Relaxed structures from a DFT study of interstitial H near the interface of amorphous ZrO2 on amorphous Al2O3

They can include metastable forms and reference structures, such as a clean host or a free molecule. Learned potentials proposed many of the starting structures, and made any amorphous part.

A periodic cell (Al52HO158Zr40, charge -1), relaxed in r2SCAN:
251
Lattice="11 0 0 0 11 0 0 0 23.5601" pbc="T T T"
Al 3.268 7.13 0.047
O 0.699 4.51 0.13
Zr 0.014 6.556 0.146
Zr 4.617 2.27 0.419
Zr 1.098 9.46 0.377
O 9.602 3.094 0.506
O 3.71 5.405 0.523
O 7.093 7.242 0.521
O 2.297 0.148 0.565
Zr 8.115 1.799 0.814
Zr 4.471 9.983 1.014
O 10.098 8.283 1.058
Zr 8.04 8.907 1.068
O 1.67 7.535 1.231
O 4.371 7.766 1.384
O 8.583 10.94 1.415
O 7.432 4.966 1.599
O 0.846 1.939 1.661
O 6.3 9.807 1.746
Zr 5.334 5.79 1.869
O 4.323 1.087 1.985
O 4.992 3.679 1.995
O 10.22 5.86 2.11
Zr 10.995 3.807 2.159
O 0.784 9.772 2.4
O 6.941 1.621 2.574
O 3.345 9.874 2.685
Zr 2.084 0.593 2.763
O 1.599 4.304 3.094
Zr 10.646 8.009 3.074
O 8.487 8.936 3.122
Zr 2.965 7.926 3.212
Zr 8.261 5.322 3.417
O 3.925 6.138 3.355
O 6.633 6.691 3.373
Zr 7.393 10.785 3.429
Zr 5.166 2.4 3.595
O 9.477 3.578 3.569
O 1.273 7.012 3.877
O 3.284 1.605 4.116
O 9.042 0.691 4.23
O 6.927 3.912 4.228
O 9.379 6.936 4.4
O 0.974 0.73 4.468
O 6.065 9.575 4.47
Zr 2.627 5.031 4.63
O 4.385 3.935 4.688
Zr 7.447 7.943 4.883
Zr 8.348 2.484 5.041
O 10.928 8.93 4.969
O 6.469 1.434 5.131
O 3.429 8.409 5.103
Zr 10.411 10.803 5.54
O 1.811 3.418 5.668
O 7.502 5.97 5.715
O 8.51 9.585 5.693
Zr 2.327 1.412 5.982
Zr 5.79 4.771 5.998
Zr 10.84 7.151 6.132
O 1.556 5.937 6.209
Zr 4.75 9.439 6.151
O 4.139 0.411 6.27
O 10.03 1.948 6.286
O 10.161 5.157 6.307
O 4.117 5.921 6.458
O 7.689 3.439 6.722
O 6.478 8.3 6.666
O 1.296 10.853 6.782
O 4.831 3.257 7.182
Zr 0.718 4.128 7.246
Zr 5.752 1.423 7.425
O 1.073 8.09 7.494
O 7.784 0.796 7.638
Zr 8.469 5.228 7.57
Zr 7.806 9.679 7.602
O 9.929 10.457 7.592
Zr 2.835 6.893 7.748
O 9.366 7.301 7.676
O 1.554 2.318 7.915
O 5.813 10.365 7.91
O 6.405 5.287 7.99
O 3.739 8.747 7.968
Zr 9.55 1.606 8.274
O 9.978 3.726 8.438
Zr 0.748 9.882 8.487
O 1.51 5.433 8.607
O 3.986 1.032 8.847
Zr 5.049 4.209 9.035
O 6.182 2.433 9.207
O 4.102 6.073 9.397
O 0.002 0.731 9.538
O 8.419 9.292 9.501
Zr 4.315 10.074 9.531
O 8.614 5.587 9.6
Zr 2.251 1.789 9.784
O 3.183 3.667 9.833
O 2.21 10.45 9.812
Zr 9.497 7.429 9.994
O 5.805 8.523 10.132
O 0.073 8.717 10.08
O 8.947 2.155 10.156
O 2.277 7.395 10.276
O 0.797 3.654 10.619
Zr 2.037 5.354 10.609
O 5.863 10.982 10.631
Zr 9.614 4.053 10.662
Zr 4.502 7.272 11.035
Zr 5.661 1.905 11.114
O 5.578 4.051 11.064
O 10.653 6.057 11.222
Zr 7.289 9.635 11.186
O 3.745 1.555 11.434
O 3.687 9.118 11.429
Zr 10.194 0.846 11.492
O 8.44 7.893 11.606
Zr 1.574 8.929 11.611
O 1.323 1.398 11.747
O 8.217 0.349 11.956
O 8.215 4.373 12.117
O 3.335 5.92 12.183
O 6.18 6.566 12.174
O 10.223 2.721 12.32
Al 6.517 4.835 12.27
O 10.956 10.095 12.322
Al 0.945 3.118 12.362
Al 2.781 1.163 12.897
O 6.474 2.11 12.951
O 1.233 7.444 13.013
O 0.916 4.762 13.098
Al 10.827 6.238 13.133
Al 7.523 7.361 13.119
O 6.92 9.118 13.16
O 2.131 10.44 13.411
Al 8.117 1.349 13.542
O 2.281 2.805 13.551
O 8.95 6.298 13.591
O 4.286 0.594 13.812
Al 2.836 6.568 13.796
O 9.819 0.731 13.868
O 6.607 4.602 14.026
Al 8.38 4.564 14.128
O 3.597 8.191 14.144
Al 0.326 10.654 14.081
Al 5.624 1.527 14.409
Al 3.599 9.998 14.448
O 8.652 2.833 14.467
O 4.481 5.896 14.632
O 7.029 0.471 14.734
Al 1.612 4.045 14.817
H 10.855 6.109 14.835
Al 6.841 9.7 14.839
O 6.77 7.37 14.927
O 0.86 1.143 15.097
Al 10.247 2.115 15.079
O 2.138 5.747 15.244
Al 4.931 7.548 15.204
Al 5.428 4.616 15.312
O 10.918 3.754 15.436
O 10.802 9.602 15.395
O 5.187 9.496 15.49
O 5.235 2.813 15.568
O 8.208 9.219 15.838
O 8.454 5.236 15.922
O 3.075 10.791 15.96
Al 8.16 7.372 16.135
Al 2.189 1.318 16.231
O 2.451 3.148 16.157
Al 10.326 5.312 16.385
O 9.637 1.224 16.491
Al 9.321 10.434 16.543
O 9.857 7.185 16.627
Al 0.04 8.469 16.729
O 4.268 7.341 16.858
Al 2.344 6.265 16.963
O 5.888 4.885 17.055
Al 4.337 10.321 17.194
Al 5.528 2.41 17.333
O 1.63 7.927 17.328
O 0.757 5.518 17.437
O 5.312 0.736 17.475
O 7.271 2.854 17.52
Al 7.722 4.656 17.474
Al 8.528 1.665 17.746
O 7.276 7.196 17.688
O 10.377 9.768 17.82
O 8.023 10.991 17.822
O 2.477 1.536 17.942
Al 2.545 3.38 17.943
Al 5.55 7.632 18.023
O 9.605 4.411 18.058
O 3.215 5.156 18.075
O 5.498 9.352 18.235
O 2.955 10.083 18.402
O 4.426 3.148 18.594
Al 4.934 4.962 18.628
Al 2.112 8.663 18.868
Al 6.868 10.255 18.889
O 1.155 3.552 19.088
Al 0.139 5.055 19.092
O 7.612 5.124 19.218
O 9.129 2.074 19.322
O 5.268 6.575 19.372
Al 7.979 6.973 19.436
Al 10.681 10.4 19.437
Al 2.653 0.517 19.458
O 9.697 6.875 19.68
O 7.643 8.867 19.699
O 0.833 0.658 19.761
Al 8.823 3.863 19.755
O 0.665 8.996 19.845
O 1.11 6.246 20.092
O 3.036 7.929 20.151
O 6.676 0.442 20.274
Al 0.959 2.349 20.376
O 2.717 2.02 20.472
O 5.348 4.43 20.456
Al 3.966 3.214 20.561
Al 10.992 7.545 20.585
O 9.427 10.803 20.58
Al 8.243 1.297 20.71
O 10.273 4.23 20.717
O 3.725 10.648 20.764
Al 2.667 6.306 20.958
O 7.833 3.069 21.052
Al 5.686 6.086 21.182
O 7.23 6.962 21.162
O 2.967 4.53 21.316
Al 5.254 0.3 21.443
Al 7.222 8.699 21.401
Al 3.939 8.887 21.374
O 5.046 2.23 21.591
O 5.637 9.373 21.71
Al 6.362 3.475 21.835
O 4.295 6.961 21.932
O 0.416 2.407 22.095
O 0.036 8.061 22.294
Al 9.485 10.634 22.328
O 8.418 1.017 22.488
Al 10.315 3.851 22.533
O 6.345 5.08 22.609
O 1.918 6.346 22.613
O 8.373 9.29 22.6
O 9.381 5.494 22.933
O 3.08 8.931 23.025
Al 2.458 4.547 23.084
O 0.021 10.954 23.086
O 5.09 0.371 23.225
O 2.732 2.777 23.421
Al 1.243 1.532 23.484
O 6.564 2.718 23.498
Al 7.722 5.694 23.53

A periodic cell (Al52HO158Zr40, charge +1), relaxed in r2SCAN:
251
Lattice="11 0 0 0 11 0 0 0 23.5601" pbc="T T T"
O 0.692 4.539 0.105
Zr 0.006 6.584 0.141
Zr 1.102 9.496 0.331
Zr 4.587 2.254 0.434
O 2.296 0.174 0.515
O 9.579 3.114 0.505
O 3.82 5.377 0.485
O 6.999 7.213 0.544
Zr 8.095 1.799 0.776
O 9.948 8.256 0.959
Zr 7.96 8.909 0.976
Zr 4.427 10.008 1.036
O 1.388 7.627 1.443
O 4.32 7.739 1.43
O 8.521 10.941 1.399
O 0.812 1.947 1.622
O 7.423 4.943 1.586
O 6.247 9.79 1.744
Zr 5.374 5.755 1.91
O 4.316 1.036 1.993
O 4.974 3.645 2.041
Zr 10.976 3.812 2.138
O 10.176 5.824 2.082
O 0.589 9.948 2.275
O 6.943 1.622 2.576
O 3.183 9.825 2.646
Zr 2.007 0.604 2.739
Zr 10.616 8.127 2.929
O 1.637 4.313 2.993
O 8.483 8.939 3.058
Zr 2.949 7.874 3.224
Zr 8.314 5.343 3.376
O 3.93 6.096 3.376
O 6.657 6.678 3.377
Zr 7.427 10.773 3.374
Zr 5.177 2.344 3.607
O 9.518 3.605 3.61
O 1.202 7.011 3.965
O 3.266 1.597 4.092
O 6.959 3.934 4.222
O 9.027 0.705 4.25
O 9.425 6.97 4.346
O 0.959 0.744 4.466
O 6.09 9.599 4.453
Zr 2.679 4.885 4.565
O 4.415 3.861 4.753
O 10.975 9.024 4.829
Zr 7.482 7.947 4.859
Zr 8.343 2.51 5.046
O 3.435 8.387 5.092
O 6.466 1.496 5.188
Zr 10.396 10.815 5.533
O 1.701 3.36 5.583
O 7.541 5.995 5.733
O 8.541 9.56 5.702
Zr 0.135 7.145 5.795
Zr 2.352 1.404 5.958
Zr 5.856 4.729 6.019
Zr 4.788 9.422 6.125
O 1.716 5.84 6.156
O 4.187 0.395 6.26
O 10.062 1.967 6.314
O 10.231 5.404 6.446
O 4.24 5.921 6.507
O 6.471 8.276 6.617
O 7.759 3.513 6.718
O 1.358 10.837 6.765
O 4.882 3.222 7.226
Zr 0.725 4.119 7.21
Zr 5.796 1.357 7.426
O 1.051 8.009 7.417
O 7.825 0.758 7.638
Zr 8.466 5.349 7.571
Zr 7.884 9.52 7.637
O 9.982 10.415 7.58
Zr 2.921 6.834 7.719
O 1.669 2.37 7.887
O 8.96 7.544 7.897
O 5.864 10.292 7.931
O 6.424 5.259 8.04
O 3.738 8.71 7.966
Zr 9.543 1.595 8.258
O 9.976 3.739 8.419
Zr 0.814 9.828 8.409
O 1.56 5.393 8.583
O 4.026 0.939 8.839
Zr 5.09 4.161 9.059
O 6.217 2.381 9.232
O 0.104 0.743 9.434
O 4.112 6.036 9.442
Zr 4.397 9.993 9.528
O 8.62 5.616 9.623
O 8.516 9.507 9.648
Zr 2.346 1.727 9.728
O 2.257 10.35 9.838
O 3.168 3.64 9.885
Zr 9.475 7.548 9.945
O 0.103 8.77 10.086
O 9.069 2.16 10.244
O 5.877 8.445 10.172
O 2.268 7.364 10.346
Zr 9.598 4.133 10.565
Zr 2.034 5.305 10.57
O 5.92 10.941 10.672
O 0.649 3.654 10.757
O 5.682 4.019 11.094
O 10.702 6.076 11.088
Zr 4.564 7.197 11.087
Zr 5.755 1.871 11.159
Zr 7.334 9.638 11.268
Zr 10.304 0.756 11.369
O 3.837 1.57 11.422
O 3.762 9.053 11.44
Zr 1.654 8.958 11.534
O 1.423 1.392 11.63
O 8.481 7.847 11.646
O 8.386 0.276 12.109
O 8.366 4.322 12.215
O 3.265 5.878 12.209
O 6.251 6.488 12.234
Al 6.626 4.759 12.326
Al 0.886 3.025 12.433
O 10.968 10.131 12.386
Al 2.84 1.18 12.855
O 10.403 2.143 12.86
Al 10.783 6.222 12.874
O 6.569 2.033 13
O 1.121 7.435 13.088
O 0.698 4.707 13.174
Al 7.589 7.317 13.157
O 6.971 9.064 13.215
O 2.19 10.458 13.354
O 2.258 2.811 13.561
Al 8.193 1.172 13.679
O 9.131 6.264 13.702
O 4.32 0.601 13.798
Al 2.811 6.542 13.813
O 6.67 4.548 14.088
O 3.582 8.153 14.122
Al 0.37 10.624 14.098
Al 8.459 4.454 14.235
Al 5.658 1.503 14.436
H 0.689 8.367 14.351
Al 3.631 9.993 14.419
O 9.607 0.216 14.599
O 8.646 2.694 14.559
O 4.428 5.818 14.651
O 6.988 0.397 14.842
Al 1.529 4.067 14.825
O 6.796 7.314 14.942
Al 6.857 9.616 14.889
O 0.431 9.063 15.033
O 0.85 1.086 15.095
Al 10.264 2.094 15.136
O 1.976 5.797 15.237
Al 4.915 7.496 15.191
Al 5.428 4.564 15.338
O 10.816 3.856 15.446
O 5.177 9.437 15.466
O 5.24 2.749 15.642
O 8.27 9.178 15.876
O 3.127 10.826 15.936
O 8.43 5.163 15.997
Al 8.206 7.333 16.124
Al 2.193 1.322 16.216
O 2.344 3.164 16.162
O 9.96 7.067 16.415
Al 9.174 10.702 16.397
Al 10.23 5.164 16.628
O 9.809 1.469 16.727
Al 0.071 8.408 16.672
O 4.255 7.292 16.833
Al 2.285 6.234 16.986
O 5.829 4.902 17.077
Al 4.321 10.287 17.199
Al 5.521 2.35 17.423
O 1.626 7.881 17.355
O 0.712 5.489 17.53
O 10.438 9.889 17.459
Al 7.608 4.721 17.56
O 5.375 0.65 17.65
O 7.226 2.899 17.658
O 7.315 7.109 17.665
O 8.031 0.135 17.776
O 2.497 1.53 17.921
Al 8.589 1.822 17.853
Al 2.49 3.367 17.961
Al 5.56 7.577 17.975
O 3.156 5.131 18.08
O 9.541 4.408 18.152
O 5.493 9.291 18.158
O 2.941 10.071 18.384
O 4.377 3.131 18.599
Al 4.856 4.945 18.641
Al 6.764 10.386 18.758
Al 2.088 8.664 18.863
O 1.102 3.531 19.119
Al 0.124 5.053 19.218
Al 10.609 10.434 19.224
O 7.566 5.171 19.309
O 5.224 6.571 19.341
Al 2.631 0.514 19.44
O 9.188 2.132 19.438
Al 7.977 7.035 19.429
O 9.694 6.91 19.624
O 7.609 8.952 19.565
O 0.801 0.629 19.674
O 0.541 8.999 19.658
Al 8.764 3.909 19.845
O 1.075 6.263 20.184
O 2.949 7.972 20.21
O 6.651 0.472 20.259
Al 0.892 2.289 20.359
O 2.657 2.01 20.473
O 5.269 4.434 20.453
O 9.412 10.785 20.477
Al 3.885 3.224 20.599
Al 10.961 7.602 20.561
Al 8.22 1.302 20.715
O 10.222 4.315 20.763
O 3.689 10.671 20.751
Al 2.639 6.339 21.016
O 7.765 3.057 21.067
Al 5.731 6.097 21.111
O 7.212 7.072 21.108
O 2.903 4.559 21.348
Al 7.2 8.814 21.272
Al 5.225 0.327 21.434
Al 3.923 8.935 21.361
O 4.983 2.243 21.611
O 5.614 9.421 21.659
Al 6.303 3.484 21.836
O 4.34 6.972 21.882
O 0.373 2.419 22.074
Al 9.514 10.611 22.227
O 0.086 8.115 22.263
O 8.457 1.004 22.464
Al 10.307 3.88 22.545
O 6.403 5.107 22.525
O 8.34 9.316 22.525
O 1.987 6.422 22.735
O 9.371 5.537 22.944
O 0.033 10.958 23.007
Al 2.464 4.566 23.125
O 3.124 8.913 23.054
O 5.071 0.368 23.222
Al 1.226 1.548 23.447
O 2.713 2.793 23.432
O 6.524 2.728 23.5
Al 7.713 5.703 23.532
Al 3.493 7.104 23.514

A periodic cell (Al52HO158Zr40, charge -1), relaxed in r2SCAN:
251
Lattice="11 0 0 0 11 0 0 0 23.5601" pbc="T T T"
O 0.731 4.514 0.121
Zr 0.035 6.538 0.192
Zr 1.143 9.473 0.295
Zr 4.631 2.265 0.429
O 2.336 0.15 0.473
O 9.61 3.089 0.524
O 3.899 5.35 0.456
O 6.947 7.176 0.537
Zr 8.097 1.801 0.768
O 9.863 8.14 1.009
Zr 7.923 8.865 1.007
Zr 4.424 10.006 0.992
O 4.326 7.727 1.407
O 8.503 10.922 1.371
O 1.361 7.645 1.466
O 0.863 1.929 1.624
O 7.459 4.95 1.57
O 6.22 9.774 1.759
Zr 5.415 5.756 1.905
O 4.3 1.041 1.982
O 5.006 3.646 2.042
O 10.213 5.746 2.097
Zr 0.004 3.783 2.173
O 0.579 9.963 2.239
O 6.919 1.622 2.54
O 3.178 9.812 2.602
Zr 2.026 0.596 2.739
Zr 10.637 8.177 2.929
O 1.655 4.309 3.037
O 8.472 8.975 3.082
Zr 2.961 7.865 3.202
Zr 8.348 5.346 3.371
O 3.946 6.097 3.363
O 6.688 6.69 3.367
Zr 7.408 10.79 3.362
Zr 5.169 2.344 3.609
O 9.535 3.59 3.634
O 1.207 7.047 3.96
O 3.26 1.602 4.097
O 6.986 3.955 4.22
O 9.006 0.709 4.252
O 9.444 6.988 4.323
O 0.952 0.755 4.455
O 6.101 9.627 4.465
Zr 2.713 4.904 4.603
O 4.441 3.872 4.742
O 10.976 9.061 4.823
Zr 7.5 7.964 4.871
Zr 8.343 2.52 5.069
O 3.445 8.421 5.055
O 6.457 1.511 5.165
O 1.743 3.383 5.633
Zr 10.378 10.839 5.551
O 7.575 6.021 5.724
O 8.562 9.544 5.735
Zr 0.138 7.173 5.79
Zr 2.323 1.404 5.969
Zr 5.876 4.785 6.002
O 1.712 5.88 6.147
Zr 4.78 9.446 6.124
O 4.158 0.417 6.256
O 10.044 1.972 6.314
O 4.227 5.951 6.449
O 10.241 5.436 6.47
O 6.458 8.298 6.62
O 7.771 3.534 6.733
O 1.303 10.85 6.764
O 4.917 3.277 7.201
Zr 0.727 4.151 7.252
Zr 5.771 1.397 7.435
O 1.04 8.056 7.396
O 7.794 0.789 7.62
Zr 8.486 5.354 7.616
O 9.938 10.461 7.602
Zr 2.904 6.878 7.712
Zr 7.848 9.553 7.659
O 1.6 2.347 7.903
O 8.939 7.561 7.929
O 3.725 8.755 7.938
O 5.831 10.335 7.917
O 6.441 5.331 8.002
Zr 9.513 1.629 8.289
O 9.997 3.764 8.444
Zr 0.736 9.865 8.441
O 1.596 5.423 8.562
O 3.98 1.024 8.828
Zr 5.132 4.203 9.039
O 6.189 2.393 9.233
O 4.127 6.06 9.374
O 10.984 0.763 9.536
Zr 4.315 10.097 9.496
O 8.619 5.615 9.654
O 8.452 9.54 9.653
Zr 2.233 1.79 9.772
O 3.268 3.652 9.833
O 2.186 10.46 9.785
Zr 9.435 7.536 9.958
O 0.088 8.704 10.039
O 5.846 8.558 10.128
O 8.942 2.223 10.199
O 2.323 7.412 10.247
O 0.863 3.637 10.56
Zr 2.149 5.32 10.553
O 5.814 0.005 10.661
Zr 9.631 4.106 10.683
Zr 4.481 7.326 10.984
O 5.688 4.046 11.071
O 10.732 6.049 11.072
Zr 5.628 1.926 11.16
Zr 7.252 9.728 11.251
O 3.706 1.578 11.436
O 3.684 9.175 11.408
Zr 10.162 0.91 11.512
O 8.434 7.938 11.64
Zr 1.582 8.999 11.551
O 1.304 1.406 11.747
O 8.16 0.416 12.003
O 3.405 5.979 12.147
O 6.096 6.569 12.153
O 10.277 2.839 12.327
Al 1.016 3.135 12.32
O 8.286 4.665 12.253
Al 6.517 4.863 12.335
O 10.93 10.133 12.276
Al 0.088 6.171 12.809
Al 2.755 1.17 12.906
O 1.228 4.823 12.923
O 1.256 7.484 12.945
O 6.418 2.105 13.005
Al 7.397 7.444 12.957
O 6.747 9.065 13.266
O 2.081 10.463 13.403
Al 8.058 1.356 13.608
O 2.264 2.788 13.591
O 4.227 0.624 13.824
O 9.802 0.78 13.824
Al 2.783 6.543 13.757
H 10.068 5.676 13.895
O 6.52 4.545 14.071
Al 0.288 10.692 14.069
Al 8.339 4.675 14.218
O 8.17 6.653 14.23
O 3.466 8.201 14.174
O 8.629 2.871 14.42
Al 5.576 1.51 14.463
Al 3.511 10.041 14.478
O 4.347 5.849 14.69
O 6.974 0.435 14.783
Al 1.635 4.061 14.841
Al 10.212 2.179 15.043
Al 6.713 9.635 14.98
O 0.81 1.2 15.088
O 1.938 5.829 15.229
Al 4.628 7.532 15.332
O 10.923 3.837 15.408
Al 5.366 4.588 15.366
O 10.77 9.651 15.382
O 5.003 9.637 15.497
O 5.209 2.758 15.682
O 6.304 7.551 15.787
O 8.203 9.182 15.813
Al 8.176 7.277 15.945
O 8.479 5.017 16.022
O 2.982 10.844 15.992
Al 2.121 1.357 16.245
O 2.429 3.19 16.188
O 9.967 7.044 16.324
O 9.594 1.271 16.454
Al 9.266 10.451 16.521
Al 10.262 5.18 16.58
Al 10.967 8.447 16.668
Al 2.291 6.306 17.002
O 3.971 7.309 16.953
O 5.817 4.972 17.083
Al 4.303 10.27 17.183
Al 5.509 2.34 17.448
O 1.507 7.938 17.356
O 0.727 5.502 17.537
Al 7.639 4.846 17.605
O 5.311 0.647 17.687
Al 8.498 1.718 17.732
O 7.208 2.91 17.66
O 7.585 6.9 17.702
Al 5.729 7.47 17.673
O 7.976 0.04 17.76
O 10.285 9.713 17.801
O 2.407 1.555 17.956
Al 2.481 3.399 17.983
O 5.545 9.201 18.041
O 3.129 5.153 18.14
O 9.583 4.438 18.177
O 2.961 10.069 18.415
O 4.357 3.139 18.599
Al 4.84 4.982 18.631
Al 2.11 8.646 18.848
Al 6.757 10.276 18.751
O 1.104 3.551 19.147
Al 0.103 5.077 19.217
O 5.384 6.595 19.225
O 9.173 2.026 19.312
Al 2.622 0.511 19.448
O 7.603 5.109 19.419
Al 10.643 10.365 19.404
Al 8.051 6.988 19.462
O 7.634 8.896 19.572
O 0.797 0.625 19.749
O 9.767 6.873 19.713
Al 8.793 3.805 19.789
O 0.67 9 19.845
O 3.008 7.903 20.159
O 6.66 0.387 20.252
O 1.095 6.212 20.252
Al 0.909 2.308 20.38
O 5.253 4.447 20.418
O 2.672 1.998 20.492
Al 3.904 3.212 20.569
Al 0.031 7.575 20.639
O 9.412 10.744 20.583
Al 8.232 1.228 20.664
O 10.22 4.201 20.776
O 3.705 10.65 20.758
O 7.76 2.954 20.986
Al 5.819 6.085 21.013
Al 2.688 6.294 21
O 7.29 7.064 21.158
Al 7.225 8.801 21.276
Al 3.957 8.898 21.304
Al 5.242 0.305 21.424
O 2.924 4.522 21.361
O 5.012 2.23 21.578
O 5.63 9.392 21.672
Al 6.338 3.46 21.776
O 4.403 6.93 21.827
O 0.413 2.394 22.108
Al 9.477 10.62 22.335
O 6.468 5.076 22.448
O 0.124 8.097 22.351
O 8.428 1.016 22.467
Al 10.334 3.85 22.559
O 8.323 9.302 22.577
O 2.047 6.403 22.755
O 9.408 5.516 22.953
O 3.163 8.881 23.014
Al 2.504 4.553 23.126
O 0.025 10.939 23.06
O 5.12 0.376 23.219
O 2.753 2.784 23.45
Al 1.274 1.537 23.453
O 6.55 2.749 23.473
Al 7.727 5.701 23.487
Al 3.586 7.074 23.458
